Relaxed surfaces of Zr3Zn2O (P4132)

Miller indices refer to the conventional cell with roughly a = 7.3 Å. A slab's termination, or an adsorbate's site, needn't be the most stable one. Unless it was free, the lattice is the bulk crystal's, which may come from another functional.

A (111) slab with ZrO3 beyond the crystal's formula (15 O, 24 Zn and 37 Zr atoms, net moment 3.2 μB), relaxed in r2SCAN:
76
Lattice="10.3129 0 0 5.1565 8.9312 0 0 0 27.6307" pbc="T T F"
Zr 4.33 1.558 7.641
O 6.078 0.483 7.668
O 2.825 3.175 7.697
O 6.516 5.24 7.755
Zr 4.638 4.412 7.88
Zr 11.734 4.768 8.225
Zr 10.451 7.558 8.24
Zr 8.504 5.039 8.273
Zn 13.598 6.896 8.824
Zn 7.837 8.48 8.856
Zn 9.567 2.558 8.971
Zn 10.242 0.088 9.321
Zr 7.303 0.734 9.356
Zr 2.015 2.216 9.529
Zr 6.075 6.391 9.527
O 10.289 5.841 9.594
Zn 5.162 2.858 10.111
Zn 4.425 0.426 10.533
Zn 3.347 4.899 10.534
Zn 7.712 3.595 10.574
Zr 10.763 4.227 11.04
Zr 8.611 6.452 10.974
Zr 11.595 7.22 10.961
O 7.738 0.017 11.609
Zr 1.734 0.027 11.721
Zr 9.425 1.516 11.704
O 1.294 2.239 11.724
O 6.448 6.727 11.701
Zr 14.582 7.442 11.749
Zr 5.6 4.704 12.327
Zr 6.443 1.721 12.385
Zr 3.438 2.482 12.418
Zn 8.489 4.044 13.031
Zn 12.892 5.323 13.003
Zn 9.581 8.505 13.002
Zn 10.308 5.972 13.437
O 5.14 3.006 13.815
Zr 11.179 2.991 13.838
Zr 7.29 6.699 13.792
Zr 12.46 8.189 13.815
Zn 10.3 0.013 14.193
Zn 2.566 0.625 14.6
Zn 8.47 1.909 14.629
Zn 4.413 6.382 14.627
Zr 5.601 1.234 15.245
Zr 6.444 4.218 15.213
Zr 3.439 3.457 15.304
O 11.576 3.734 15.93
Zr 9.422 4.467 15.91
O 7.727 5.953 15.906
Zr 12.046 5.978 15.881
Zr 9.444 7.48 15.927
O 11.586 8.193 16.021
Zr 6.427 7.678 16.59
Zr 10.733 1.723 16.657
Zr 13.732 8.453 16.67
Zn 3.344 1.073 17.056
Zn 7.731 2.335 17.097
Zn 4.397 5.505 17.097
Zn 5.257 2.912 17.52
O 5.266 8.895 18.037
Zr 12.054 3.889 18.104
Zr 7.387 5.317 18.101
Zn 10.272 6.059 18.31
Zr 11.182 8.928 18.275
Zn 8.47 7.879 18.659
Zn 9.363 3.407 18.775
Zn 13.011 6.557 18.806
Zr 8.855 0.683 19.391
Zr 1.697 1.109 19.357
Zr 5.473 7.108 19.406
Zr 4.173 4.144 19.751
O 2.516 2.931 19.876
O 6.151 5.095 19.934
O 6.855 0.932 19.963
Zr 6.798 2.983 19.99

A (111) slab with Zn2 beyond the crystal's formula (11 O, 24 Zn and 33 Zr atoms, net moment 9.2 μB), relaxed in r2SCAN:
68
Lattice="10.3129 0 0 5.1565 8.9312 0 0 0 26.8721" pbc="T T F"
Zn 0 0 7.674
Zn 2.713 0.6 8.167
Zn 8.437 2.05 8.167
Zn 4.319 6.282 8.167
Zr 5.666 1.204 8.565
Zr 3.367 3.422 8.565
Zr 6.437 4.304 8.565
O 11.662 3.855 9.193
O 7.82 5.835 9.193
O 11.456 8.172 9.193
Zr 9.603 4.408 9.325
Zr 12.007 6.112 9.325
Zr 9.329 7.342 9.325
Zr 10.82 1.759 9.803
Zr 6.426 7.612 9.803
Zr 13.692 8.491 9.803
Zn 3.375 1.076 10.588
Zn 7.693 2.385 10.588
Zn 4.401 5.47 10.588
Zn 5.156 2.977 10.9
O 0 0 11.24
Zr 6.001 0.035 11.346
Zr 2.186 3.717 11.346
Zr 7.282 5.18 11.346
Zn 10.313 5.954 11.777
Zn 9.605 3.399 12.151
Zn 12.879 6.618 12.151
Zn 8.455 7.845 12.151
Zr 8.616 0.528 12.699
Zr 1.306 1.206 12.699
Zr 5.548 7.198 12.699
O 6.459 0.721 13.436
Zr 4.293 1.482 13.436
O 2.551 2.977 13.436
Zr 6.883 2.977 13.436
Zr 4.293 4.472 13.436
O 6.459 5.233 13.436
Zr 11.619 4.748 14.173
Zr 8.616 5.426 14.173
Zr 10.704 7.688 14.173
Zn 9.605 2.555 14.721
Zn 13.611 7.041 14.721
Zn 7.723 8.267 14.721
Zn 0 0 15.095
Zr 7.282 0.775 15.526
Zr 2.186 2.237 15.526
Zr 6.001 5.919 15.526
O 10.313 5.954 15.632
Zn 5.156 2.977 15.972
Zn 4.401 0.484 16.284
Zn 7.693 3.569 16.284
Zn 3.375 4.878 16.284
Zr 10.82 4.195 17.069
Zr 8.536 6.394 17.069
Zr 11.583 7.273 17.069
Zr 9.603 1.546 17.547
Zr 14.485 7.543 17.547
Zr 6.851 8.773 17.547
O 7.82 0.119 17.679
O 1.349 2.099 17.679
O 6.3 6.713 17.679
Zr 6.437 1.65 18.307
Zr 3.367 2.532 18.307
Zr 5.666 4.75 18.307
Zn 8.437 3.904 18.705
Zn 13.026 5.355 18.705
Zn 9.476 8.604 18.705
Zn 10.313 5.954 19.198

A (111) slab with Zn2Zr2O2 beyond the crystal's formula (13 O, 24 Zn and 35 Zr atoms, net moment 0.6 μB), relaxed in r2SCAN:
72
Lattice="10.3129 0 0 5.1565 8.9312 0 0 0 27.6307" pbc="T T F"
Zr 2.07 2.064 7.666
O 10.282 6.048 7.939
Zn 5.079 2.943 8.066
Zn 4.247 0.426 8.517
Zn 3.301 4.858 8.498
Zn 7.808 3.576 8.563
Zr 10.811 4.278 8.873
Zr 8.474 6.4 8.898
Zr 11.533 7.375 8.895
Zr 9.414 1.424 9.512
O 13.04 8.832 9.51
O 11.534 2.278 9.648
O 6.464 6.825 9.572
Zr 4.396 7.334 9.581
Zr 1.71 0.094 9.793
Zr 6.443 1.631 10.164
Zr 5.691 4.707 10.198
Zr 3.417 2.535 10.314
Zn 12.853 5.377 10.921
Zn 9.582 8.434 10.925
Zn 8.543 4.057 10.955
Zn 10.309 5.954 11.34
O 5.22 2.98 11.655
Zr 11.151 3.006 11.722
Zr 7.324 6.685 11.724
Zr 12.471 8.171 11.692
Zn 10.291 0.002 12.13
Zn 8.468 1.898 12.494
Zn 4.434 6.374 12.5
Zn 2.579 0.653 12.572
Zr 5.581 1.244 13.09
Zr 3.462 3.505 13.114
Zr 6.468 4.193 13.118
O 11.609 3.71 13.815
Zr 9.446 4.465 13.838
O 7.723 5.952 13.836
Zr 12.036 5.96 13.793
Zr 9.442 7.463 13.815
O 11.61 8.196 13.795
Zr 10.703 1.731 14.517
Zr 6.445 7.697 14.541
Zr 13.761 8.404 14.513
Zn 3.302 1.07 15.058
Zn 7.732 2.324 15.131
Zn 4.435 5.523 15.137
Zn 5.165 2.997 15.501
Zr 12.447 3.754 15.908
Zr 7.314 5.194 15.939
Zr 11.175 8.908 15.907
O 15.435 8.877 15.976
Zn 10.315 5.957 16.291
Zn 9.542 3.466 16.71
Zn 12.841 6.538 16.676
Zn 8.53 7.827 16.706
Zr 1.253 1.286 17.316
Zr 8.548 0.402 17.433
Zr 5.679 7.144 17.467
Zr 4.22 1.543 17.838
Zr 6.92 2.837 18.049
O 2.574 3.059 17.983
O 6.326 0.792 18.059
Zr 4.373 4.467 18.119
O 6.457 5.032 18.12
Zr 8.473 5.607 18.735
Zr 10.847 7.77 18.733
Zr 11.516 4.684 18.758
Zn 9.611 2.547 19.132
Zn 13.625 6.934 19.068
Zn 7.821 8.444 19.114
Zn 0.068 0.05 19.564
O 10.247 6.028 19.692
Zr 2.334 2.216 19.965

A (111) slab (11 O, 22 Zn and 33 Zr atoms, net moment 5.1 μB), relaxed in r2SCAN:
66
Lattice="10.3129 0 0 5.1565 8.9312 0 0 0 25.9744" pbc="T T F"
Zn 9.433 3.227 7.792
Zn 13.115 6.556 7.792
Zn 8.391 8.08 7.792
Zr 8.521 0.429 8.143
Zr 1.267 1.338 8.143
Zr 5.681 7.165 8.143
O 6.497 0.852 8.708
O 2.645 2.879 8.708
O 6.327 5.201 8.708
Zr 4.444 1.439 8.905
Zr 6.845 3.129 8.905
Zr 4.181 4.363 8.905
Zr 11.565 4.627 9.298
Zr 8.538 5.533 9.298
Zr 10.836 7.702 9.298
Zn 9.559 2.482 10.192
Zn 13.697 7.037 10.192
Zn 7.683 8.343 10.192
Zn 0 0 10.472
O 10.313 5.954 10.723
Zr 7.315 0.735 10.897
Zr 2.136 2.228 10.897
Zr 6.018 5.968 10.897
Zn 5.156 2.977 11.348
Zn 4.441 0.417 11.708
Zn 7.732 3.637 11.708
Zn 3.297 4.877 11.708
Zr 10.728 4.231 12.241
Zr 8.613 6.457 12.241
Zr 11.598 7.175 12.241
Zr 1.726 0 12.987
O 7.709 0 12.987
Zr 9.45 1.495 12.987
O 1.302 2.255 12.987
O 6.458 6.676 12.987
Zr 4.293 7.436 12.987
Zr 6.442 1.756 13.733
Zr 3.456 2.475 13.733
Zr 5.571 4.701 13.733
Zn 8.454 4.054 14.267
Zn 12.888 5.294 14.267
Zn 9.597 8.514 14.267
Zn 10.313 5.954 14.626
Zr 11.175 2.964 15.078
Zr 7.292 6.703 15.078
Zr 12.472 8.196 15.078
O 5.156 2.977 15.251
Zn 0 0 15.502
Zn 2.527 0.588 15.782
Zn 8.541 1.894 15.782
Zn 4.402 6.449 15.782
Zr 5.679 1.229 16.676
Zr 3.381 3.398 16.676
Zr 6.409 4.304 16.676
Zr 9.337 4.568 17.069
Zr 12.001 5.802 17.069
Zr 9.6 7.492 17.069
O 11.483 3.73 17.267
O 7.802 6.052 17.267
O 11.653 8.08 17.267
Zr 10.838 1.766 17.832
Zr 6.424 7.594 17.832
Zr 13.678 8.503 17.832
Zn 3.235 0.851 18.183
Zn 7.958 2.376 18.183
Zn 4.276 5.704 18.183

A (111) slab with Zr4O6 beyond the crystal's formula (24 O, 36 Zn and 58 Zr atoms, net moment 3.9 μB), relaxed in r2SCAN:
118
Lattice="10.3129 0 0 0 17.8625 0 0 0 27.6307" pbc="T T F"
O 10.238 0.399 7.899
Zn 9.542 3.377 8.622
Zn 3.337 16.985 8.697
Zr 1.288 1.367 8.945
Zr 8.649 0.237 9.039
O 6.564 0.724 9.466
O 2.733 2.946 9.557
Zr 6.947 2.999 9.592
Zr 1.667 11.764 9.649
Zr 4.499 1.46 9.743
Zr 9.364 10.491 9.681
Zr 9.55 13.407 9.675
Zr 4.286 4.399 9.806
O 6.384 5.031 9.834
O 1.04 9.685 9.792
O 7.875 12.082 9.784
O 1.356 13.872 9.771
Zr 1.25 4.609 10.23
Zr 5.653 16.609 10.221
Zr 8.575 5.391 10.313
Zr 6.499 13.737 10.333
Zr 3.461 14.275 10.332
Zr 0.293 7.679 10.374
Zn 3.245 6.874 10.921
Zn 7.839 8.353 10.947
Zn 4.295 11.553 10.945
Zn 8.456 15.888 10.866
Zn 9.567 2.463 10.996
Zn 2.6 17.356 11.03
Zn 0.005 0.035 11.382
Zn 5.12 8.972 11.43
Zr 6.008 6.216 11.61
Zr 2.259 9.543 11.625
Zr 7.103 11.112 11.613
Zr 0.908 15.057 11.585
Zr 7.287 0.747 11.735
Zr 2.167 2.239 11.741
O 0.006 5.901 11.696
O 5.145 14.895 11.676
Zn 10.299 11.916 12.136
Zn 5.17 2.936 12.159
Zn 3.343 4.839 12.539
Zn 4.47 0.421 12.564
Zn 7.736 3.598 12.567
Zn 9.57 9.398 12.593
Zn 2.519 12.538 12.601
Zn 8.492 13.828 12.557
Zr 0.406 4.206 13.143
Zr 8.57 6.444 13.115
Zr 1.269 7.195 13.118
Zr 5.593 13.138 13.119
Zr 3.426 15.38 13.079
Zr 6.442 16.097 13.103
Zr 9.443 16.375 13.748
Zr 1.735 0 13.815
O 7.724 0 13.815
O 6.416 6.722 13.809
Zr 4.253 7.411 13.812
O 2.576 8.931 13.815
Zr 6.897 8.931 13.815
Zr 4.253 10.452 13.819
O 6.416 11.14 13.822
O 1.278 15.627 13.767
Zr 9.443 1.488 13.882
O 1.278 2.236 13.863
Zr 6.442 1.766 14.527
Zr 5.593 4.724 14.512
Zr 1.269 10.667 14.513
Zr 8.57 11.418 14.516
Zr 0.406 13.657 14.488
Zr 3.426 2.483 14.551
Zn 2.519 5.324 15.029
Zn 9.57 8.464 15.038
Zn 8.492 4.034 15.073
Zn 3.343 13.023 15.091
Zn 7.736 14.264 15.064
Zn 4.47 17.442 15.067
Zn 10.299 5.946 15.494
Zn 5.17 14.926 15.472
O 0.006 11.962 15.935
Zr 2.167 15.623 15.889
Zr 7.287 17.115 15.896
Zr 0.908 2.805 16.046
O 5.145 2.968 15.955
Zr 7.103 6.75 16.017
Zr 2.259 8.319 16.006
Zr 6.008 11.647 16.021
Zn 5.12 8.89 16.2
Zn 0.005 17.828 16.249
Zn 2.6 0.507 16.601
Zn 9.567 15.4 16.634
Zn 4.295 6.309 16.685
Zn 7.839 9.509 16.684
Zn 3.245 10.989 16.71
Zn 8.456 1.974 16.765
Zr 3.461 3.588 17.298
Zr 6.499 4.126 17.298
Zr 0.293 10.183 17.257
Zr 8.575 12.472 17.318
Zr 5.653 1.253 17.41
Zr 1.25 13.253 17.4
O 7.875 5.781 17.847
O 1.04 8.178 17.839
O 6.384 12.831 17.797
Zr 4.286 13.464 17.825
O 1.356 3.991 17.859
Zr 9.364 7.372 17.95
Zr 4.499 16.403 17.888
Zr 9.55 4.455 17.956
Zr 1.667 6.098 17.982
Zr 6.947 14.863 18.038
O 2.733 14.916 18.074
O 6.564 17.138 18.165
Zr 8.649 17.625 18.591
Zr 1.288 16.495 18.685
Zn 3.337 0.877 18.934
Zn 9.542 14.485 19.008
O 10.238 17.463 19.732

A (111) slab with Zn6 beyond the crystal's formula (9 O, 24 Zn and 27 Zr atoms, net moment 4.5 μB), relaxed in r2SCAN:
60
Lattice="10.3129 0 0 5.1565 8.9312 0 0 0 25.0767" pbc="T T F"
Zn 9.594 2.48 7.816
Zn 13.681 7.068 7.816
Zn 7.664 8.314 7.816
Zn 0 0 7.996
Zr 7.362 0.759 8.303
Zr 2.133 2.176 8.303
Zr 5.975 5.996 8.303
Zn 5.156 2.977 8.752
O 10.313 5.954 8.785
Zn 4.402 0.547 9.159
Zn 7.638 3.539 9.159
Zn 3.429 4.845 9.159
Zr 10.976 4.262 9.741
Zr 8.516 6.226 9.741
Zr 11.447 7.374 9.741
O 7.762 0.036 10.418
Zr 9.447 1.532 10.417
O 1.307 2.192 10.418
O 6.401 6.704 10.418
Zr 14.576 7.416 10.417
Zr 6.916 8.915 10.417
Zr 6.406 1.706 11.103
Zr 3.431 2.53 11.103
Zr 5.632 4.694 11.103
Zn 8.495 4.021 11.726
Zn 12.896 5.346 11.726
Zn 9.548 8.495 11.726
Zn 10.313 5.954 12.213
O 5.156 2.977 12.538
Zr 11.184 2.977 12.538
Zr 7.299 6.688 12.538
Zr 12.455 8.197 12.538
Zn 0 0 12.864
Zn 2.583 0.608 13.351
Zn 8.495 1.933 13.351
Zn 4.391 6.39 13.351
Zr 5.632 1.26 13.973
Zr 3.431 3.424 13.973
Zr 6.406 4.248 13.973
O 11.62 3.763 14.658
Zr 9.447 4.422 14.66
O 7.762 5.918 14.658
Zr 12.072 5.971 14.66
Zr 9.419 7.47 14.66
O 11.558 8.182 14.658
Zr 10.976 1.692 15.336
Zr 6.29 7.511 15.336
Zr 13.673 8.659 15.336
Zn 3.429 1.109 15.918
Zn 7.638 2.415 15.918
Zn 4.402 5.407 15.918
O 0 0 16.291
Zn 5.156 2.977 16.324
Zr 12.446 3.778 16.774
Zr 7.362 5.195 16.774
Zr 11.131 8.889 16.774
Zn 10.313 5.954 17.081
Zn 9.594 3.474 17.261
Zn 12.821 6.572 17.261
Zn 8.524 7.817 17.261

A (111) slab with S added as an adsorbate (8 O, 1 S, 16 Zn and 24 Zr atoms), relaxed in RPBE with the first 24 atoms held:
49
Lattice="10.4425 0 0 5.2212 9.0434 0 0 0 22.8178" pbc="T T F"
Zr 5.482 1.275 6.345
Zr 3.585 3.659 6.345
Zr 6.597 4.11 6.345
Zn 2.631 0.757 6.89
Zn 8.472 1.9 6.89
Zn 4.561 6.387 6.89
Zn 0 0 7.306
Zr 11.267 2.86 7.614
Zr 7.285 6.9 7.614
Zr 12.775 8.328 7.614
O 5.221 3.014 7.762
Zn 10.442 6.029 8.121
Zn 8.574 4.093 8.509
Zn 13.053 5.378 8.509
Zn 9.701 8.615 8.509
Zr 6.527 1.76 9.096
Zr 3.482 2.511 9.096
Zr 5.655 4.772 9.096
Zr 1.743 0 9.805
O 7.832 0 9.805
Zr 9.571 1.509 9.805
O 1.305 2.261 9.805
O 6.527 6.783 9.805
Zr 4.35 7.534 9.805
Zr 10.885 4.264 10.508
Zr 8.693 6.528 10.509
Zr 11.75 7.294 10.509
Zn 4.472 0.482 11.041
Zn 7.788 3.631 11.041
Zn 3.403 4.93 11.041
Zn 5.221 3.015 11.534
O 10.443 6.029 11.901
Zr 7.499 0.633 12.012
Zr 2.02 2.232 12.012
Zr 6.144 6.178 12.012
Zn 0 0 12.233
Zn 9.604 2.627 12.751
Zn 13.808 7.004 12.753
Zn 7.916 8.456 12.752
Zr 11.865 4.901 13.267
Zr 8.755 5.361 13.267
Zr 10.708 7.824 13.268
O 6.263 0.781 13.84
O 2.766 3.228 13.84
O 6.635 5.033 13.84
Zr 4.266 1.615 14.11
Zr 6.911 2.887 14.111
Zr 4.487 4.54 14.111
S 5.221 3.014 16.072

A (111) slab with S added as an adsorbate (8 O, 1 S, 16 Zn and 24 Zr atoms), relaxed in RPBE with the first 24 atoms held:
49
Lattice="10.4425 0 0 5.2212 9.0434 0 0 0 22.8178" pbc="T T F"
Zr 5.482 1.275 6.345
Zr 3.585 3.659 6.345
Zr 6.597 4.11 6.345
Zn 2.631 0.757 6.89
Zn 8.472 1.9 6.89
Zn 4.561 6.387 6.89
Zn 0 0 7.306
Zr 11.267 2.86 7.614
Zr 7.285 6.9 7.614
Zr 12.775 8.328 7.614
O 5.221 3.014 7.762
Zn 10.442 6.029 8.121
Zn 8.574 4.093 8.509
Zn 13.053 5.378 8.509
Zn 9.701 8.615 8.509
Zr 6.527 1.76 9.096
Zr 3.482 2.511 9.096
Zr 5.655 4.772 9.096
Zr 1.743 0 9.805
O 7.832 0 9.805
Zr 9.571 1.509 9.805
O 1.305 2.261 9.805
O 6.527 6.783 9.805
Zr 4.35 7.534 9.805
Zr 10.903 4.286 10.523
Zr 8.703 6.502 10.523
Zr 11.722 7.299 10.523
Zn 4.488 0.475 11.044
Zn 7.786 3.649 11.045
Zn 3.391 4.918 11.045
Zn 5.222 3.012 11.498
Zr 7.557 0.626 11.999
Zr 1.985 2.186 11.999
O 10.443 6.029 11.975
Zr 6.122 6.232 11.999
Zn 0 0 12.231
Zn 9.62 2.675 12.73
Zn 13.758 6.994 12.73
Zn 7.949 8.419 12.731
Zr 11.867 4.843 13.383
Zr 8.704 5.389 13.384
Zr 10.758 7.855 13.384
O 6.316 0.79 13.844
O 2.749 3.179 13.843
O 6.601 5.076 13.844
Zr 4.293 1.62 13.964
Zr 6.894 2.908 13.965
Zr 4.478 4.517 13.965
S 10.443 6.029 15.166
